Relaxed surfaces of La5S4Se4 (I-4)

Miller indices refer to the conventional cell with roughly a = 8.9 Å, c = 8.9 Å. A slab's termination, or an adsorbate's site, needn't be the most stable one. Unless it was free, the lattice is the bulk crystal's, which may come from another functional.

A (001) slab (15 La, 12 S and 12 Se atoms, net moment 1 μB), relaxed in r2SCAN+rVV10 with the first 13 atoms held:
39
Lattice="8.8175 0 0 0 8.8175 0 0 0 28.3103" pbc="T T F"
Se 4.977 1.523 12.308
Se 3.84 7.295 12.308
La 2.104 1.133 13.128
La 6.714 7.685 13.128
S 8.096 1.631 13.53
S 0.722 7.186 13.53
La 0 4.409 14.155
S 2.778 3.687 14.78
S 6.04 5.131 14.78
La 5.542 2.305 15.183
La 3.276 6.513 15.183
Se 2.886 0.568 16.002
Se 5.932 8.249 16.002
Se 8.426 3.2 7.911
Se 0.392 5.618 7.911
S 5.141 2.63 8.901
La 2.452 3.519 8.897
La 6.366 5.298 8.897
S 3.676 6.188 8.901
La 4.409 0 9.86
S 1.652 0.734 10.137
S 7.165 8.083 10.137
La 7.706 2.105 10.717
La 1.112 6.713 10.717
Se 1.604 3.83 11.57
Se 7.214 4.988 11.57
Se 8.239 2.805 16.741
Se 0.579 6.012 16.741
La 2.304 3.297 17.593
La 6.514 5.52 17.593
S 5.143 2.757 18.173
S 3.674 6.061 18.173
La 4.409 0 18.45
S 1.779 0.732 19.409
La 7.928 1.957 19.413
La 0.889 6.86 19.413
S 7.038 8.085 19.409
Se 1.209 4.017 20.4
Se 7.608 4.8 20.4

A (100) slab (15 La, 12 S and 12 Se atoms, net moment 0.9 μB), relaxed in r2SCAN+rVV10 with the first 15 atoms held:
39
Lattice="8.8175 0 0 0 8.9766 0 0 0 28.758" pbc="T T F"
Se 8.249 8.579 12.12
S 5.131 7.357 12.229
La 5.542 1.216 12.701
La 7.685 5.705 12.902
S 8.096 2.869 13.375
Se 4.977 4.091 13.483
La 2.104 3.272 13.873
S 1.631 6.108 14.284
Se 2.886 0.397 14.438
La 4.409 6.732 15.006
Se 5.932 0.397 15.575
S 7.186 6.108 15.728
La 6.714 3.272 16.139
Se 3.84 4.091 16.529
S 0.722 2.869 16.638
S 1.475 3.092 7.935
La 1.369 5.747 8.605
La 3.282 1.145 8.692
Se 0.487 8.624 8.725
S 3.756 7.358 8.978
Se 7.402 4.998 9.707
La 6.54 7.731 9.71
S 5.938 1.525 9.778
La 8.744 2.321 10.349
S 2.691 1.609 11.311
Se 1.617 4.891 11.297
La 2.263 7.783 11.83
La 1.16 5.688 17.053
La 3.294 1.255 17.355
Se 0.597 8.6 17.612
S 3.782 7.35 17.989
La 6.628 8.03 18.295
S 6.028 1.827 18.565
Se 7.711 5.138 19.166
La 8.696 2.215 19.432
S 2.57 1.549 20.082
Se 1.084 4.944 20.07
La 1.803 7.965 20.248
Se 7.958 8.711 20.939

A (130) slab (20 La, 16 S and 16 Se atoms), relaxed in r2SCAN+rVV10 with the first 24 atoms held:
52
Lattice="8.9766 0 0 -4.4883 13.9417 0 0 0 27.254" pbc="T T F"
La -1.216 10.003 11.887
S 6.108 1.469 12.039
La 1.216 6.625 11.989
S 2.869 3.989 12.158
Se 4.886 10.923 12.175
La 2.244 12.548 12.233
Se 0.397 0.23 12.29
S -1.619 7.164 12.308
S 1.619 9.684 12.426
La 5.705 4.528 12.476
La 3.272 1.151 12.579
Se -0.397 4.24 13.397
Se -0.397 12.49 13.857
La 7.76 1.638 14.675
S 1.619 7.046 14.828
La -3.272 12.202 14.778
S -1.619 9.566 14.946
Se 4.886 2.558 14.964
La 2.244 4.183 15.021
Se 4.886 5.807 15.079
S 2.869 12.741 15.096
S 1.619 1.319 15.215
La 1.216 10.105 15.265
La -1.216 6.727 15.367
Se 4.139 7.113 7.812
Se 0.396 5.749 9.136
La 3.321 4.649 9.298
Se 0.567 8.11 9.313
S -2.729 9.919 9.302
S 3.007 12.585 9.32
La 5.628 1.041 9.375
S 2.927 1.684 9.416
La 6.585 7.028 9.384
S 6.009 4.008 9.53
La 3.507 9.418 9.848
La -3.215 12.84 9.861
Se -0.317 12.586 10.445
Se 4.131 6.915 11.271
Se 4.131 9.815 15.983
Se -0.317 4.144 16.809
La 5.761 3.89 17.393
La 3.507 7.312 17.406
S -2.968 12.722 17.724
S 7.415 1.104 17.838
La 1.139 1.748 17.879
S 3.007 4.145 17.935
Se 0.567 8.62 17.941
La -2.391 9.702 17.87
S 6.248 6.811 17.952
La 3.321 12.081 17.956
Se 0.396 10.981 18.118
Se 4.139 9.617 19.442

A (101) slab (10 La, 8 S and 8 Se atoms), relaxed in r2SCAN+rVV10 with the first 8 atoms held:
26
Lattice="7.6824 0 0 2.6222 7.221 0 0 0 28.0581" pbc="T T F"
S 2.842 0 11.768
La 2.284 2.984 12.472
Se 5.284 1.843 13.137
Se 4.188 4.794 13.948
S 7.922 4.67 14.11
La 6.351 7.02 14.748
Se 1.378 1.659 15.044
La 6.23 2.982 15.76
S 2.552 1.268 7.998
La 8.977 3.61 8.717
Se 6.555 5.359 8.662
La 3.938 6.619 9.593
La 4.864 0.818 10.016
S 3.91 3.598 10.095
S 7.658 1.992 10.473
Se 9.098 5.639 10.966
La 6.269 4.334 11.726
La 2.485 4.415 16.327
S 9.037 7.124 16.389
S 5.228 5.65 17.077
Se 3.89 1.953 17.584
La 1.1 0.817 17.928
S 7.977 3.62 17.951
La 7.592 6.401 18.637
Se 2.675 5.841 19.754
Se 6.877 0.778 20.237
